Computed properties of Ru2PtAl3 (Cmmm)

The starting structure is a guess, made by putting other elements into another crystal's structure, and relaxing or resizing it with learned potentials.

How was it computed?
The geometry is from r2SCAN (our DFT code, 500 eV cutoff) under symmetry constraints. Values from PBEsol (our DFT code) follow a separate relaxation.

Computing times, on virtual CPUs of a shared AMD EPYC server
Method | k-points | One run
r2SCAN (our DFT code) | 10×10×13 | 60 s on 1 CPU
PBEsol (our DFT code) | 10×10×13 | 46 s on 1 CPU
mBEEF (VASP) | 10×10×13 | not given
rSCAN (VASP) | 10×10×13 | not given
HSE06 (our DFT code) | 8×8×11 | 41 s on 6 CPUs
HISS+SOC (our DFT code) | 8×8×11 | 1.8 min on 16 CPUs
PBEsol+DMFT (w2dynamics) | 12×8×8 | not given
One run is the wall time to compute the 6-atom cell from scratch, at fixed geometry with those k-points, plus any analysis of its bands, orbitals and charges, which differs between methods. DMFT's k-points and times are for primitive cells, which can have fewer atoms, and one run covers its bands and all the iterations of its loop.

The plasma energy is the unscreened one, from the bands' slopes on the Fermi surface, which was sampled on a fine grid of its own, and not on the k-mesh. It is not the plasmon's energy, which is shifted by transitions between bands. Among metals that have been measured, Drude fits to optical data mostly come within 10% of such values for simple and noble metals. They are up to about 40% lower for transition metals and their compounds, and lower still for strongly correlated ones. The mean over directions is a root mean square. Spin-orbit coupling can matter with Pt: in tests on metals with 5d elements, it lowered the plasma energy by 5% typically and 17% at most. The resistivity is only the part that phonons cause in a perfect, ordered crystal, by the Boltzmann equation with harmonic phonons and no thermal expansion. In tests, half of 74 compounds measured 1.1 to 2 times r2SCAN's value, or 1.2 to 2.1 times PBEsol's, in part from their defects. A quarter measured more, carbides often several times as much, and a few about a third less than was computed. Spin-orbit coupling is left out, and can matter with Pt: in tests with Ta, W, Re, Ir and Pt, leaving it out put the resistivity 4 to 36% low. The mean over directions is the inverse of the mean conductivity, and is near a polycrystal's value.

Where are the atoms?
The crystal is orthorhombic (Cmmm). Its primitive cell in JSON:
{"lattice_angstrom": [[2.0937, -6.301, 0.0], [2.0937, 6.301, 0.0], [0.0, 0.0, 3.0637]], "species": ["Al", "Al", "Al", "Ru", "Ru", "Pt"], "fractional": [[0.5, 0.5, 0.5], [0.8266, 0.1734, 0.5], [0.1734, 0.8266, 0.5], [0.6625, 0.3375, 0.0], [0.3375, 0.6625, 0.0], [0.0, 0.0, 0.0]]}

What does the calculation predict?
Method | Formation energy (eV/atom) | Volume per atom (Å³) | Resistivity from phonons at 300 K (mean over directions), in μΩ cm | Drude plasma energy (mean over directions), in eV
r2SCAN | −0.953 | 13.47 | 4.03 | 5.24
PBEsol | −0.863 | 13.39 | 4.31 | 5.09

It has no band gap in r2SCAN. It has none in HSE06 or HISS+SOC either. Dynamical mean-field theory (PBEsol+DMFT in w2dynamics; U = 4.7 eV and J = 0.62 eV on Ru d) describes the paramagnet at 600 K. Such results depend on U and J. The paramagnet is a Fermi liquid. It has a mass enhancement of 1.1 and no large unscreened d moment.

What is known of its stability?
At 0 K, r2SCAN finds no imaginary vibration in a supercell of 216 atoms.